Relaxed structures: amorphous Ge31As18S41Se10

A learned potential made each cell by melting and quenching, and DFT then relaxed it at 0 K.

A cell of the glass, with its volume free (18 As, 31 Ge, 41 S and 10 Se atoms), relaxed in r2SCAN+rVV10:
100
Lattice="13.7074 0 0 0 13.7074 0 0 0 13.7074" pbc="T T T"
S 11.245 6.53 0.022
S 3.773 4.944 0.1
Ge 3.807 7.164 0.138
As 2.683 10.224 0.385
Se 6.726 2.251 0.607
Ge 9.129 6.692 0.576
S 1.849 8.14 0.589
Ge 1.725 4.433 0.865
Ge 6.396 13.591 0.905
Se 8.332 12.167 0.981
Ge 10.028 0.125 1.133
S 8.831 8.805 1.208
S 11.886 12.615 1.275
S 1.946 2.276 1.487
S 5.265 7.87 1.693
As 4.816 10.053 1.721
Se 12.031 3.185 2.101
S 8.357 5.245 2.107
As 1.752 11.413 2.405
Ge 11.943 8.777 2.473
S 1.336 5.645 2.697
As 5.254 12.997 3.06
As 9.177 1.157 3.205
Ge 13.057 4.836 3.348
As 4.805 5.044 3.376
Ge 8.695 8.623 3.452
Ge 2.614 2.305 3.607
As 6.566 3.308 3.607
Ge 0.39 9.707 3.698
Se 11.722 6.7 3.872
As 3.56 10.555 3.871
As 4.928 1.521 4.044
As 9.396 12.52 4.049
As 8.414 6.231 4.138
S 6.852 9.68 4.187
S 10.527 9.563 4.258
As 1.234 0.44 4.422
Se 2.449 8.422 4.533
Ge 7.036 11.939 4.505
Ge 10.784 1.562 5.031
As 3.185 4.193 5.081
As 6.038 6.219 5.148
Ge 13.193 1.918 5.395
S 13.393 11.134 5.4
S 13.537 4.124 5.464
As 6.742 3.977 6.048
S 2.486 0.008 6.247
As 4.647 2.594 6.336
S 9.956 3.262 6.327
Se 10.102 13.315 6.273
Ge 11.031 5.619 6.418
S 6.157 12.155 6.524
S 9.141 7.039 6.762
Ge 3.423 8.736 6.889
S 13.172 7.768 7.04
Ge 6.122 9.873 7.21
Ge 13.699 9.956 7.25
S 13.08 1.41 7.578
Ge 1.485 0.95 8.015
S 2.058 10.237 7.952
Se 2.892 6.614 8.072
Ge 9.956 1.771 8.294
S 8.781 10.195 8.451
S 7.689 2.055 8.736
Ge 8.95 7.993 8.74
S 12.194 10.828 8.718
S 2.417 2.852 8.78
Ge 0.679 6.96 8.765
Ge 11.308 5.403 8.985
S 13.478 4.999 9.388
S 7.01 7.104 9.391
S 5.299 10.504 9.398
S 4.822 0.196 9.529
Se 1.47 12.911 9.559
S 10.46 3.514 10.142
As 8.102 3.768 10.106
Ge 7.337 10.709 10.123
S 10.64 7.57 10.227
Ge 3.828 2.021 10.298
Ge 12.214 9.36 10.384
S 8.131 12.751 10.496
Se 0.535 8.279 10.778
S 5.223 3.644 10.903
Ge 6.299 0.1 11.198
As 11.276 0.356 11.372
Ge 1.073 0.412 11.519
Ge 6.736 7.707 11.549
S 13.033 1.779 11.561
Se 4.382 7.99 11.695
Ge 6.897 2.397 11.889
S 7.818 9.594 11.992
S 2.755 1.666 12.223
S 11.436 10.209 12.319
S 7.587 6.015 12.721
S 0.782 12.289 12.774
Ge 12.269 12.262 12.791
S 9.953 1.321 12.931
S 0.355 4.824 12.938
S 5.256 12.722 12.882
Ge 11.81 4.206 13.444

A cell of the glass, with its volume free (18 As, 31 Ge, 41 S and 10 Se atoms), relaxed in r2SCAN+rVV10:
100
Lattice="13.8646 0 0 0 13.8646 0 0 0 13.8646" pbc="T T T"
S 1.266 6.343 0.015
S 1.434 10.073 0.135
Ge 12.602 3.296 0.157
S 4.207 7.884 0.186
As 8.557 7.908 0.248
Se 0.922 2.369 0.323
Ge 13.102 7.134 0.335
As 11.399 10.604 0.344
As 5.172 9.899 0.623
S 11.879 5.332 0.78
Ge 6.188 5.151 0.924
S 11.078 2.252 1.482
Se 3.922 4.732 1.553
As 11.888 12.579 1.724
S 7.309 7.01 1.86
Ge 12.167 8.857 1.934
S 7.097 3.351 1.974
Se 1.983 12.675 2.056
As 8.814 10.517 2.151
S 4.563 0.838 2.397
As 7.024 12.293 2.669
Ge 5.043 3 2.764
Ge 5.887 8.834 2.762
Ge 13.842 11.706 2.868
Se 10.547 7.881 3.143
S 0.064 9.514 3.2
As 8.925 13.718 3.438
As 10.455 11.793 3.596
Ge 2.759 0.348 3.657
As 4.099 7.568 3.847
S 1.369 2.055 3.885
As 7.379 10.295 4.109
S 1.735 5.439 4.452
Ge 3.258 9.987 4.46
S 11.822 1.926 4.987
Se 4.909 3.336 5.094
Ge 2.557 3.485 5.135
S 13.36 12.299 5.104
As 8.201 5.448 5.316
S 10.434 5.09 5.533
S 3.224 13.314 5.675
As 8.521 7.912 5.813
Ge 8.765 0.103 5.901
As 1.44 8.953 6.004
Ge 12.302 0.189 6.249
Ge 4.699 7.911 6.2
S 4.814 10.14 6.238
Ge 10.521 3.077 6.454
S 8.471 2.221 6.604
S 13.1 5.892 6.557
Ge 1.25 12.631 6.561
Ge 1.468 5.674 6.693
S 6.94 12.947 6.69
S 11.949 9.195 6.753
S 10.522 13.108 7.107
S 2.111 3.602 7.304
Ge 6.735 7.293 7.42
Se 7.232 4.971 7.484
As 2.681 7.554 7.615
S 0.117 0.362 7.705
Ge 10.072 8.363 7.656
As 1.682 10.557 7.835
S 9.133 10.315 8.349
Ge 12.259 5.397 8.543
Ge 13.245 9.732 8.487
Se 11.486 3.139 8.629
Ge 6.641 13.301 8.896
As 4.969 1.296 9.303
Se 10.55 6.83 9.422
S 5.724 11.362 9.519
Se 6.542 7.844 9.749
Ge 7.502 10 9.833
S 12.084 11.13 9.798
S 8.603 13.667 9.907
S 6.617 2.648 10.061
S 0.062 5.608 10.064
S 3.921 5.048 10.225
Ge 0.092 7.873 10.222
S 1.513 2.307 10.364
S 2.212 8.358 10.881
As 0.125 11.699 10.886
Ge 5.418 4.017 11.421
Ge 4.494 0.657 11.662
Ge 2.306 4.08 11.715
Se 12.954 13.65 11.818
S 8.357 10.312 11.889
Ge 7.993 0.282 12.004
Ge 1.053 1.073 12.113
S 11.752 2.671 12.058
S 12.585 8.262 12.086
S 2.688 13.396 12.377
S 8.299 2.419 12.584
S 6.749 5.403 12.605
S 6.066 13.322 12.741
S 4.276 2.62 12.813
As 6.783 8.917 12.789
Ge 13.391 10.333 12.828
Ge 2.227 8.214 13.109
S 9.723 13.36 13.221
Ge 10.214 1.676 13.393

A cell of the glass, with its volume free (18 As, 31 Ge, 41 S and 10 Se atoms), relaxed in r2SCAN+rVV10:
100
Lattice="13.8612 0 0 0 13.8612 0 0 0 13.8612" pbc="T T T"
Se 0.839 8.339 0.171
Se 8.954 10.071 0.213
S 2.813 2.773 0.846
Ge 3.881 4.83 0.883
S 4.746 9.05 1.049
As 7.116 2.761 1.737
As 6.116 5.005 1.849
S 9.15 3.712 1.975
S 10.494 7.61 2.069
Se 9.337 13.776 2.139
As 4.631 12.853 2.247
Se 2.509 6.155 2.33
Ge 10.167 9.833 2.266
Se 12.377 10.707 2.551
S 12.329 2.556 2.684
Ge 3.901 8.016 2.881
As 2.588 0.312 2.998
Ge 10.202 2.01 2.975
S 13.648 7.06 3.645
S 2.47 9.519 3.735
As 6.15 0.208 3.841
As 4.297 1.907 3.92
As 12.19 12.626 3.933
S 8.935 10.386 4.03
Ge 4.782 5.078 4.154
Se 5.653 7.451 4.3
Se 1.099 3.79 4.469
S 10.556 5.35 4.651
Ge 13.211 2.046 4.811
S 1.963 12.921 4.775
Ge 1.185 8.184 4.958
S 9.64 1.978 5.138
Ge 12.146 6.715 5.244
Ge 10.577 11.472 5.151
S 5.557 12.474 5.383
As 11.812 9.177 5.7
Ge 11.3 3.457 5.788
S 2.457 6.764 6.167
Ge 3.663 13.378 6.171
As 3.717 1.94 6.258
S 0.081 9.638 6.257
Ge 6.078 4.506 6.351
Ge 1.021 5.036 6.436
S 8.177 5.163 6.778
As 6.06 2.094 7.087
Se 9.458 12.241 7.093
S 12.967 5.913 7.17
S 7.416 8.666 7.285
Se 12.354 0.825 7.732
S 10.89 8.685 7.665
S 3.849 9.262 7.98
S 1.541 3.702 8.145
S 3.012 12.683 8.249
Ge 11.112 2.848 8.327
As 4.732 5.566 8.252
Ge 5.613 7.829 8.346
Ge 10.572 10.712 8.504
S 6.591 11.832 8.748
Ge 8.261 4.538 8.895
Ge 4.5 11.185 8.865
S 8.997 2.436 9.06
Ge 7.511 9.818 9.19
S 12.595 11.295 9.185
As 5.006 2.516 9.313
S 9.805 6.118 9.47
Ge 12.279 13.443 9.704
Ge 0.657 4.36 10.122
As 6.1 4.645 10.073
S 9.361 10.26 10.312
S 6.353 8.368 10.431
S 6.018 0.916 10.595
Ge 12.276 3.281 10.554
S 0.905 6.582 10.561
Se 1.177 10.015 10.578
S 10.344 0.096 10.692
S 0.19 13.691 11.072
S 2.237 3.193 11.226
As 3.251 9.083 11.239
S 4.469 11.029 11.228
Ge 10.157 5.942 11.632
Ge 3.062 12.827 12.088
Ge 13.172 1.573 12.202
S 10.911 3.956 12.212
S 11.481 7.635 12.314
As 5.406 1.92 12.536
Ge 1.417 6.325 12.72
Ge 0.01 10.546 12.677
As 10.617 13.042 12.732
S 3.625 5.946 12.77
S 8.425 6.376 12.994
As 7.666 2.485 13.203
Ge 1.156 2.987 13.174
S 6.913 12.53 13.364
Ge 8.554 0.219 13.726
S 0.094 4.894 13.748
Ge 2.956 9.421 13.661
As 5.001 13.595 13.738
S 11.863 0.766 13.811
Ge 9.833 7.9 13.817
S 2.012 11.502 13.846

A cell of the glass, with its volume free (18 As, 31 Ge, 41 S and 10 Se atoms), relaxed in r2SCAN+rVV10:
100
Lattice="13.7461 0 0 0 13.7461 0 0 0 13.7461" pbc="T T T"
Ge 1.153 11.89 0.062
S 1.096 0.357 0.209
S 3.279 4.989 0.264
Ge 7.958 13.12 0.391
S 6.733 4.008 0.581
Ge 3.609 9.358 0.617
S 10.052 3.086 0.796
S 5.905 12.778 1.6
As 13.231 0.665 1.803
S 0.492 10.861 1.906
S 13.404 4.255 2.111
As 10.792 6.96 2.247
S 7.286 9.26 2.404
As 0.942 2.462 2.715
S 9.077 12.28 2.73
S 3.694 9.568 2.759
S 11.092 9.078 2.94
Ge 6.969 11.383 2.922
As 8.55 0.805 3.165
Ge 5.452 7.943 3.224
Ge 0.556 12.691 3.248
As 8.497 6.559 3.345
S 0.64 7.548 3.53
Ge 0.24 5.409 3.967
S 9.248 4.526 4.146
Se 10.646 1.36 4.243
S 2.58 13.116 4.152
S 2.34 4.75 4.468
Ge 12.593 8.488 4.457
S 12.665 12.313 4.748
S 0.135 2.005 4.791
S 6.04 11.696 4.921
S 7.429 0.855 5.123
Se 5.956 4.126 5.428
Ge 9.325 7.579 5.443
S 5.562 8.215 5.612
As 12.32 4.841 5.737
Ge 13.288 10.416 5.719
S 9.029 9.761 5.771
S 1.749 10.149 5.834
Ge 1.608 3.24 5.94
Ge 8.189 4.404 6.119
Ge 6.788 9.963 6.082
Ge 9.34 1.114 6.22
Ge 2.103 12.332 6.174
As 11.674 7.153 6.273
S 3.323 1.936 6.531
Ge 4.696 3.497 7.331
Se 8.183 6.507 7.331
S 3.956 12.332 7.337
S 10.138 13.132 7.391
Se 0.378 13.468 7.405
S 9.22 2.968 7.487
As 0.099 4.093 7.652
S 3.768 5.484 7.782
S 12.518 10.356 7.806
Ge 0.086 8.509 8.247
S 6.716 10.456 8.321
As 6.706 12.701 8.483
As 1.686 5.814 8.561
Ge 10.212 7.672 8.843
S 5.932 2.563 8.942
S 11.374 5.704 9.21
Ge 3.175 12.138 9.42
Ge 9.026 12.768 9.389
As 2.057 2.072 9.543
Se 11.56 1.675 9.572
As 2.334 9.731 9.617
As 1.107 13.531 9.681
S 4.3 8.636 9.75
S 10.245 10.99 10.024
Ge 4.395 1.499 10.253
S 13.029 8.273 10.492
As 5.241 12.883 10.565
As 0.885 5.217 10.887
Se 5.523 5.372 10.878
S 8.517 8.195 10.932
Ge 9.917 0.648 10.994
As 12.392 2.985 11.343
Se 9.078 4.986 11.47
Ge 11.742 5.492 11.466
S 7.993 1.644 11.645
Ge 4.421 7.356 11.588
Ge 0.817 9.439 11.569
As 1.142 2.91 11.717
Ge 9.136 10.191 11.813
S 13.507 11.275 12.177
S 4.653 1.993 12.445
Ge 2.421 6.322 12.422
S 7.431 11.387 12.506
S 10.97 13.665 12.801
Ge 5.04 4.155 12.857
Ge 8.469 3.338 13.044
Ge 8.518 6.961 12.962
Se 3.37 11.405 13.148
Se 5.524 8.246 13.484
Ge 11.831 1.925 13.578
As 10.922 7.66 13.595
S 10.422 9.873 13.614
Se 1.354 8.156 13.664

A cell of the glass, with its volume free (18 As, 31 Ge, 41 S and 10 Se atoms), relaxed in r2SCAN+rVV10:
100
Lattice="13.8112 0 0 0 13.8112 0 0 0 13.8112" pbc="T T T"
S 0.814 5.852 0.315
Ge 2.968 6.574 0.289
Ge 5.665 9.193 0.388
As 5.448 12.911 0.418
Ge 11.542 10.675 0.606
S 4.204 4.847 1.042
S 12.15 12.746 1.206
As 7.641 7.084 1.295
As 3.371 8.828 1.34
As 0.583 12.682 1.358
Ge 12.078 7.715 1.465
S 10.384 1.85 2.013
Se 6.496 2.391 1.997
As 0.225 4.492 2.026
S 7.168 9.185 2.047
As 1.992 2.694 2.12
S 10.637 9.526 2.209
Ge 5.568 6.047 2.367
S 4.697 11.864 2.354
As 0.289 0.949 2.827
S 8.209 12.928 2.841
Ge 8.415 1.352 2.94
S 0.027 8.268 2.981
Se 10.132 5.352 3.427
As 3.997 7.592 3.42
As 0.977 11.747 3.704
As 1.473 5.624 3.847
Ge 6.219 12.632 3.829
Ge 10.638 3.104 3.86
Se 2.422 3.416 4.392
As 1.906 0.06 4.511
S 6.057 5.201 4.461
S 5.522 0.757 4.688
S 8.315 7.705 4.69
As 12.54 8.056 4.805
S 8.805 2.311 4.949
Ge 6.003 7.536 4.935
Se 11.069 13.161 4.858
S 12.465 2.888 5.055
Ge 8.515 5.265 5.287
As 1.912 9.917 5.296
S 6.243 10.944 5.284
Ge 13.013 11.996 5.366
As 13.671 5.993 5.76
As 13.481 9.748 6.39
Se 9.914 10.534 6.357
Ge 11.81 1.118 6.505
As 0.422 13.809 6.553
Ge 9.095 8.377 6.707
S 2.986 11.268 6.694
Ge 7.78 11.451 6.882
As 5.769 0.489 6.968
Se 1.756 6.897 6.978
S 5.286 7.804 7.027
Se 8.136 13.737 7.034
S 6.002 2.707 7.209
S 10.503 6.875 7.481
S 2.506 2.709 7.849
Ge 7.12 8.436 8.139
Ge 1.481 12.222 8.188
S 6.937 10.578 8.762
Ge 4.559 2.921 8.981
S 13.419 4.373 9.027
Ge 1.063 6.174 9.115
S 4.778 5.176 9.332
S 3.166 13.218 9.4
Ge 0.564 10.202 9.532
Ge 1.139 2.728 9.577
Ge 11.511 1.942 9.707
Ge 9.81 7.63 9.683
S 7.561 7.037 9.779
S 12.062 10.755 9.806
S 10.209 13.627 9.996
Se 13.749 0.805 10.149
S 8.494 2.994 10.09
S 13.492 7.417 10.346
S 6.488 13.778 10.285
Ge 2.946 5.42 10.532
Ge 8.38 0.87 10.872
Ge 4.698 1.384 11.076
S 10.559 5.873 11.15
S 4.572 10.444 11.339
Ge 3.031 12.062 11.322
S 2.181 3.493 11.44
Ge 12.893 5.286 11.401
Ge 11.448 9.131 11.459
Ge 11.785 12.486 11.536
S 1.069 11.15 11.62
Ge 9.726 3.858 11.741
S 3.247 7.129 11.942
S 11.52 2.622 12.021
S 5.692 3.147 12.266
S 10.157 10.993 12.616
As 6.236 11.045 12.701
S 8.526 0.744 13.106
S 6.505 7.343 13.176
Se 3.309 13.394 13.314
Ge 7.305 2.565 13.591
S 8.687 4.341 13.634
Se 13.27 9.293 13.601

A cell of the glass, with its volume free (18 As, 31 Ge, 41 S and 10 Se atoms), relaxed in r2SCAN+rVV10:
100
Lattice="13.7697 0 0 0 13.7697 0 0 0 13.7697" pbc="T T T"
S 8.423 1.78 0.49
As 1.716 12.553 0.463
S 1.332 9.123 0.782
S 1.216 2.584 0.9
S 9.538 9.969 0.883
Ge 3.41 1.997 1.015
S 3.626 6.159 1.059
S 11.712 3.149 1.206
As 9.465 3.675 1.211
S 11.067 13.164 1.3
As 3.883 13.401 1.316
Ge 10.571 7.778 1.383
S 13.543 5.813 1.54
Ge 5.455 7.383 1.622
S 7.08 5.872 1.673
Ge 7.502 10.548 1.93
Ge 9.168 0.44 2.123
Ge 0.104 7.862 2.23
S 4.552 3.117 2.582
S 12.02 8.906 2.805
S 7.67 12.758 2.768
As 12.719 13.633 2.793
Ge 8.642 6.976 2.923
Ge 11.931 2.19 3.246
As 4.327 10.164 3.429
S 9.746 1.818 3.816
S 0.727 11.068 3.886
S 2.333 0.567 4.041
As 5.32 7.982 4.043
S 1.572 4.096 4.061
S 11.235 5.306 4.183
Se 1.456 7.413 4.152
Ge 3.192 2.62 4.281
As 7.593 8.858 4.29
Ge 2.236 9.58 4.562
As 9.041 5.202 4.688
Ge 13.541 3.147 4.996
S 10.411 11.381 4.968
As 11.679 13.245 5.109
Se 5.199 11.561 5.154
Ge 0.005 12.106 5.747
S 4.754 3.075 5.878
Ge 8.605 7.271 5.942
As 12.585 5.19 6.004
Ge 1.734 0.098 6.233
S 0.25 1.786 6.711
Se 10.766 7.967 6.673
S 2.604 9.282 6.766
Ge 10.972 10.351 6.89
Ge 4.202 0.248 7.031
S 7.883 2.9 7.057
Ge 4.388 10.503 7.118
S 6.923 6.6 7.308
S 13.142 10.71 7.388
S 11.381 3.917 7.451
S 7.132 13.071 7.809
As 1.87 4.674 7.883
Ge 4.018 3.4 8.013
Se 10.445 0.658 8.194
Ge 7.391 4.684 8.342
Ge 8.176 1.226 8.543
S 3.765 12.166 8.55
Se 6.038 9.756 8.66
As 9.542 10.691 8.888
S 3.842 1.439 9.005
Se 2.861 6.571 9.002
Ge 12.587 4.257 9.304
S 5.487 4.38 9.447
S 12.661 6.489 9.515
As 5.958 12.053 9.485
S 0.922 3.566 9.615
S 8.977 5.271 9.802
Se 0.268 13.635 9.76
Ge 10.394 12.753 9.869
Ge 0.934 7.086 10.22
S 10.608 9.158 10.161
S 0.818 9.284 10.347
As 7.703 1.708 10.906
S 11.645 2.968 10.889
Ge 9.449 3.526 11.143
As 1.815 0.922 11.281
Ge 12.336 13.028 11.316
Ge 12.559 9.399 11.356
Se 8.673 13.369 11.512
Se 7.579 7.978 11.967
As 2.855 12.54 11.975
S 3.853 8.679 12.081
S 1.323 6.102 12.258
Ge 8.644 10.189 12.385
S 12.712 11.222 12.598
As 4.914 0.027 12.818
S 4.33 2.279 12.789
S 11.841 7.925 12.882
S 9.295 4.774 13.015
Ge 11.656 1.011 13.093
Ge 12.755 5.73 13.103
Ge 5.775 8.722 13.262
As 0.509 0.854 13.448
Se 6.293 11.048 13.427
Ge 2.553 7.586 13.514
